Relaxed surfaces of Rb2MoF8 (Pnma)

Miller indices refer to the conventional cell with roughly a = 8.8 Å, b = 5.9 Å, c = 12.7 Å. A slab's termination, or an adsorbate's site, needn't be the most stable one. Unless it was free, the lattice is the bulk crystal's, which may come from another functional.

A (101) slab (64 F, 8 Mo and 16 Rb atoms), relaxed in r2SCAN+rVV10 with the first 56 atoms held:
88
Lattice="5.7473 0 0 0 15.5287 0 0 0 34.3861" pbc="T T F"
Mo 1.437 7.632 12.312
Rb 4.31 1.394 12.888
F 0.245 6.254 12.981
F 2.628 6.254 12.981
F 3.119 12.454 13.385
F 5.502 12.454 13.385
F 0.245 8.433 13.619
F 2.628 8.433 13.619
F 3.119 14.633 14.023
F 5.502 14.633 14.023
Rb 1.437 3.964 14.116
Mo 4.31 13.255 14.691
F 4.31 3.902 14.769
Rb 1.437 10.629 14.914
F 4.31 11.269 15.057
Rb 4.31 6.798 15.332
F 3.119 1.945 15.377
F 5.502 1.945 15.377
F 0.03 12.881 15.835
F 2.843 12.881 15.835
F 1.437 6.893 16.094
F 4.31 14.643 16.074
Rb 1.437 15.338 16.401
Mo 4.31 2.939 16.543
F 0.03 4.141 16.543
F 2.843 4.141 16.543
F 0.245 8.841 16.74
F 2.628 8.841 16.74
F 3.119 1.876 17.647
F 5.502 1.876 17.647
F 2.904 6.575 17.843
F 5.717 6.575 17.843
Mo 1.437 7.778 17.843
Rb 4.31 10.907 17.985
F 4.31 3.823 18.292
F 1.437 11.602 18.312
F 2.904 13.364 18.552
F 5.717 13.364 18.552
F 0.245 8.772 19.009
F 2.628 8.772 19.009
Rb 1.437 3.919 19.054
F 1.437 14.976 19.329
Rb 4.31 0.087 19.472
F 1.437 6.815 19.617
Mo 1.437 12.991 19.695
Rb 4.31 6.752 20.27
F 0.245 11.612 20.364
F 2.628 11.612 20.364
F 3.119 2.283 20.767
F 5.502 2.283 20.767
F 0.245 13.791 21.001
F 2.628 13.791 21.001
F 3.119 4.463 21.405
F 5.502 4.463 21.405
Rb 1.437 9.323 21.498
Mo 4.31 3.084 22.074
Rb 4.31 1.776 8.078
F 1.437 1.648 8.583
F 0.247 3.577 9.306
F 2.626 3.577 9.306
F 2.914 1.294 10.338
F 5.707 1.294 10.338
Mo 1.437 2.5 10.403
Rb 4.31 5.556 10.734
F 1.437 6.251 10.929
F 2.929 7.988 11.175
F 5.692 7.988 11.175
F 0.242 3.473 11.575
F 2.631 3.473 11.575
F 1.437 9.579 11.936
F 1.437 1.526 12.095
Rb 4.31 10.269 12.199
Rb 1.437 0.447 22.187
F 4.31 9.19 22.291
F 4.31 1.138 22.45
F 3.116 7.243 22.811
F 5.505 7.243 22.811
F 0.056 2.729 23.211
F 2.818 2.729 23.211
F 4.31 4.465 23.457
Rb 1.437 5.16 23.652
Mo 4.31 8.217 23.983
F 0.04 9.422 24.048
F 2.834 9.422 24.048
F 3.121 7.139 25.08
F 5.5 7.139 25.08
F 4.31 9.068 25.803
Rb 1.437 8.941 26.308

A (101) slab (64 F, 8 Mo and 16 Rb atoms), relaxed in r2SCAN+rVV10 with the first 52 atoms held:
88
Lattice="5.7473 0 0 0 15.5287 0 0 0 32.8627" pbc="T T F"
F 0.245 6.254 12.22
F 2.628 6.254 12.22
F 3.119 12.454 12.623
F 5.502 12.454 12.623
F 0.245 8.433 12.857
F 2.628 8.433 12.857
F 3.119 14.633 13.261
F 5.502 14.633 13.261
Rb 1.437 3.964 13.355
Mo 4.31 13.255 13.93
F 4.31 3.902 14.007
Rb 1.437 10.629 14.153
F 4.31 11.269 14.295
F 3.119 1.945 14.615
F 5.502 1.945 14.615
Rb 4.31 6.798 14.57
F 0.03 12.881 15.073
F 2.843 12.881 15.073
F 1.437 6.893 15.332
F 4.31 14.643 15.313
Rb 1.437 15.338 15.639
Mo 4.31 2.939 15.782
F 0.03 4.141 15.781
F 2.843 4.141 15.781
F 0.245 8.841 15.978
F 2.628 8.841 15.978
F 3.119 1.876 16.885
F 5.502 1.876 16.885
F 2.904 6.575 17.082
F 5.717 6.575 17.082
Mo 1.437 7.778 17.081
Rb 4.31 10.907 17.224
F 4.31 3.823 17.531
F 1.437 11.602 17.55
F 2.904 13.364 17.79
F 5.717 13.364 17.79
F 0.245 8.772 18.247
F 2.628 8.772 18.247
Rb 1.437 3.919 18.292
F 1.437 14.976 18.567
Rb 4.31 0.087 18.71
F 1.437 6.815 18.856
Mo 1.437 12.991 18.933
Rb 4.31 6.752 19.508
F 0.245 11.612 19.602
F 2.628 11.612 19.602
F 3.119 2.283 20.005
F 5.502 2.283 20.005
F 0.245 13.791 20.24
F 2.628 13.791 20.24
F 3.119 4.463 20.643
F 5.502 4.463 20.643
F 1.437 1.32 8.142
F 0.248 3.284 8.656
F 2.626 3.284 8.656
Mo 1.437 2.307 9.755
Rb 4.31 5.332 9.797
F 0.018 1.007 9.913
F 2.856 1.007 9.913
F 1.437 6.241 10.174
F 2.924 7.977 10.403
F 5.697 7.977 10.403
F 0.236 3.355 10.908
F 2.638 3.355 10.908
Rb 1.437 14.373 11.007
F 1.437 9.599 11.173
Rb 4.31 10.14 11.397
Mo 1.437 7.617 11.53
F 1.437 1.477 11.705
Rb 4.31 1.543 12.17
Rb 1.437 9.173 20.693
F 4.31 9.24 21.158
Mo 4.31 3.099 21.332
Rb 1.437 0.576 21.466
F 4.31 1.118 21.689
Rb 4.31 11.872 21.856
F 3.109 7.362 21.954
F 5.512 7.362 21.954
F 0.05 2.74 22.46
F 2.823 2.74 22.46
F 4.31 4.476 22.689
F 2.892 9.71 22.95
F 5.729 9.71 22.95
Rb 1.437 5.384 23.065
Mo 4.31 8.41 23.108
F 3.122 7.432 24.207
F 5.499 7.432 24.207
F 4.31 9.396 24.72

A (100) slab (64 F, 8 Mo and 16 Rb atoms), relaxed in r2SCAN+rVV10 with the first 44 atoms held:
88
Lattice="5.7473 0 0 0 12.5672 0 0 0 34.1193" pbc="T T F"
F 1.437 1.888 12.511
Rb 1.437 10.309 13.159
F 3.119 7.979 13.585
F 5.502 7.979 13.585
F 2.904 0.603 13.74
F 5.717 0.603 13.74
Rb 1.437 5.604 13.751
F 0.245 3.085 14.177
F 2.628 3.085 14.177
F 4.31 6.038 14.242
Mo 1.437 1.576 14.446
Mo 4.31 7.86 15.113
F 1.437 12.322 15.316
F 3.119 9.368 15.381
F 5.502 9.368 15.381
F 0.03 6.886 15.818
F 2.843 6.886 15.818
Rb 4.31 11.888 15.808
F 0.245 1.696 15.973
F 2.628 1.696 15.973
Rb 4.31 4.025 16.399
F 4.31 8.172 17.048
F 1.437 4.396 17.072
Rb 1.437 8.542 17.72
F 3.119 10.871 18.146
F 5.502 10.871 18.146
Rb 1.437 0.679 18.312
F 2.904 5.681 18.301
F 5.717 5.681 18.301
F 0.245 3.199 18.738
F 2.628 3.199 18.738
F 4.31 0.245 18.803
Mo 1.437 4.707 19.007
Mo 4.31 10.991 19.674
F 1.437 6.529 19.877
F 3.119 9.482 19.942
F 5.502 9.482 19.942
Rb 4.31 6.963 20.368
F 0.03 11.964 20.379
F 2.843 11.964 20.379
F 0.245 4.588 20.534
F 2.628 4.588 20.534
Rb 4.31 2.258 20.96
F 4.31 10.679 21.608
F 1.437 4.375 8.019
Rb 1.437 8.419 8.844
F 3.132 10.786 8.951
F 5.489 10.786 8.951
Rb 1.437 0.718 9.101
F 0.03 5.778 9.183
F 2.844 5.778 9.183
F 4.31 0.188 9.663
F 0.247 3.195 9.656
F 2.627 3.195 9.656
Mo 1.437 4.702 9.892
Mo 4.31 10.96 10.488
F 3.132 9.424 10.787
F 5.489 9.424 10.787
F 1.437 6.545 10.872
F 0.085 11.888 11.155
F 2.789 11.888 11.155
Rb 4.31 6.857 11.34
F 0.233 4.594 11.421
F 2.641 4.594 11.421
Rb 4.31 2.281 11.82
F 4.31 10.707 12.419
F 1.437 1.86 21.701
Rb 1.437 10.286 22.299
F 3.106 7.973 22.699
F 5.515 7.973 22.699
Rb 1.437 5.71 22.779
F 2.958 0.68 22.964
F 5.663 0.68 22.964
F 4.31 6.022 23.247
F 0.259 3.144 23.332
F 2.615 3.144 23.332
Mo 1.437 1.607 23.631
Mo 4.31 7.865 24.227
F 3.12 9.372 24.463
F 5.501 9.372 24.463
F 1.437 12.379 24.456
F 2.904 6.79 24.937
F 5.717 6.79 24.937
Rb 4.31 11.849 25.018
F 0.259 1.781 25.168
F 2.615 1.781 25.168
Rb 4.31 4.148 25.275
F 4.31 8.192 26.101

A (111) slab (96 F, 12 Mo and 24 Rb atoms), relaxed in r2SCAN+rVV10 with the first 52 atoms held:
132
Lattice="10.7814 0 0 3.0638 13.4752 0 0 0 30.0372" pbc="T T F"
F 1.997 2.546 12.376
Rb 6.421 9.324 12.485
F 3.808 10.358 12.629
F 7.417 11.955 12.666
F 1.774 5.029 12.836
F 5.384 6.627 12.873
Rb 2.77 7.661 13.017
F 4.13 0.963 13.127
F 5.372 13.028 13.21
F 6.903 4.986 13.264
Rb 9.779 5.821 13.398
Rb 6.629 2.19 13.508
F 11.053 8.825 13.562
F 9.243 3.052 14.097
F 8.937 12.905 14.06
F 7.421 7.301 14.16
Mo 7.009 12.947 14.284
F 6.147 11.228 14.546
F 0.498 1.688 14.595
Mo 6.041 6.081 14.616
F 9.231 9.812 14.572
F 9.164 0.752 14.663
F 4.114 5.899 14.753
F 5.305 7.947 14.84
F 11.276 10.971 14.892
Rb 2.856 3.295 15.028
Rb 3.271 11.935 15.009
F 5.633 4.258 15.145
F 11.604 7.283 15.197
F 12.795 9.33 15.284
F 2.566 0.067 15.442
F 4.682 1.003 15.374
Mo 10.868 9.149 15.422
F 10.762 4.002 15.491
F 7.678 5.418 15.465
Mo 9.9 2.283 15.753
F 9.488 7.929 15.877
F 7.666 12.177 15.94
F 7.972 2.325 15.977
F 5.856 6.405 16.476
Rb 10.28 13.039 16.53
Rb 7.13 9.409 16.639
F 0.756 2.202 16.828
F 10.005 10.244 16.773
F 9.715 0.792 16.911
Rb 3.357 7.569 17.02
F 11.525 8.603 17.164
F 4.353 10.2 17.201
F 9.492 3.275 17.371
F 2.32 4.872 17.408
Rb 10.488 5.906 17.552
F 4.13 12.684 17.662
F 7.337 0.335 8.152
Rb 9.906 11.158 8.243
F 8.57 8.503 8.298
F 7.105 2.881 8.638
F 5.324 1.411 8.723
F 9.955 6.695 8.659
Rb 9.77 3.886 9.007
F 3.229 10.43 9.032
Rb 2.136 7.595 9.146
F 8.873 1.312 9.483
F 10.635 8.938 9.472
Mo 6.96 1.327 9.74
F 1.462 4.913 9.657
F 3.533 3.549 9.997
F 7.214 7.706 10.02
Mo 9.127 7.818 10
F 12.246 11.519 10.043
F 9.118 13.064 10.03
F 1.459 2.552 10.124
F 3.521 12.677 10.321
F 8.627 9.695 10.371
Rb 3.233 0.273 10.518
F 8.654 5.972 10.473
Rb 5.93 5.031 10.608
F 3.903 8.996 10.724
F 5.049 11.066 10.708
F 5.605 1.915 10.948
F 7.733 2.835 10.876
F 10.72 7.147 10.912
Mo 3.146 10.87 10.864
F 3.101 5.775 10.992
Mo 2.183 4.04 11.219
F 7.643 0.508 11.36
F 12.545 9.64 11.351
F 11.019 4.039 11.484
F 8.804 7.985 11.881
Rb 10.268 1.278 11.973
Rb 10.247 11.227 12.171
F 13.051 11.971 12.223
F 3.826 3.923 12.277
F 3.858 3.259 17.814
F 13.083 11.307 17.761
Rb 6.662 4.003 17.866
Rb 3.577 0.477 18.064
F 8.105 7.245 18.157
F 5.89 11.19 18.553
F 6.202 1.246 18.677
F 4.364 5.59 18.686
Mo 3.945 11.19 18.818
F 3.027 9.455 19.045
F 6.189 8.083 19.125
F 11.304 13.315 19.089
Mo 2.981 4.359 19.173
F 9.176 12.395 19.161
F 1.078 4.164 19.329
F 2.225 6.233 19.313
Rb 10.979 10.199 19.429
Rb 10.612 1.482 19.519
F 8.255 9.257 19.564
F 2.607 2.553 19.716
F 8.282 5.535 19.666
F 4.669 12.678 19.913
F 7.791 2.166 20.007
F 4.663 3.711 19.994
Mo 7.782 7.412 20.037
F 9.695 7.524 20.017
F 13.376 11.681 20.04
Mo 6.885 0.427 20.297
F 4.666 10.317 20.38
F 4.972 0.443 20.554
F 6.274 6.292 20.565
Rb 3.991 7.635 20.891
F 2.898 4.8 21.005
Rb 7.139 11.344 21.03
F 8.521 0.344 21.314
F 6.954 8.535 21.378
F 9.804 12.349 21.399
F 8.339 6.727 21.739
Rb 7.003 4.072 21.794
F 6.508 1.42 21.885
